Relaxed structures from a DFT study of the gas-phase protolysis SiBr4 + N2H4 → SiBr3NHNH2 + HBr

They can include metastable forms and fragments. Learned potentials proposed many of the starting structures.

A free molecule (3 Br, 3 H, 2 N and 1 Si atoms, singlet), relaxed in ωB97X-D3(BJ):
9
pbc="F F F"
N -0.539 1.424 -0.699
H 0.406 1.757 -0.863
H -0.869 1.799 0.184
N -0.547 0.013 -0.65
H -1.129 -0.413 -1.352
Si 0.361 -0.863 0.467
Br 2.505 -0.409 0.276
Br -0.183 -0.322 2.528
Br -0.006 -2.986 0.11

The reactants' complex (4 Br, 4 H, 2 N and 1 Si atoms, singlet), relaxed in ωB97X-D3(BJ):
11
pbc="F F F"
Br 2.647 2.185 -0.376
Si 0.974 0.655 -0.291
Br -0.682 2.159 -0.515
Br 1.635 -0.492 -2.107
Br 1.532 -0.133 1.739
N -0.517 -0.741 -0.243
H -0.99 -0.707 -1.145
H -0.071 -1.657 -0.205
N -1.536 -0.724 0.771
H -1.035 -0.747 1.657
H -1.956 0.202 0.715
